Relaxed crystal structures

CuAlSeS (Cc), relaxed in HSE06:
{"group": "Cc", "cell": {"a": 7.761, "b": 7.764, "c": 6.591, "beta": 125.41}, "sites": [["Cu", "4a", 0, 0.139, 0], ["Al", "4a", 0.0198, 0.381, 0.5003], ["Se", "4a", 0.1418, 0.1265, 0.75], ["S", "4a", 0.133, 0.3826, 0.2504]]}

AgAlTeS (Cc), relaxed in HSE06:
{"group": "Cc", "cell": {"a": 8.578, "b": 8.603, "c": 6.874, "beta": 125.68}, "sites": [["Ag", "4a", 0, 0.1448, 0], ["Al", "4a", 0.0381, 0.3922, 0.498], ["Te", "4a", 0.1651, 0.1369, 0.748], ["S", "4a", 0.1315, 0.3992, 0.2485]]}
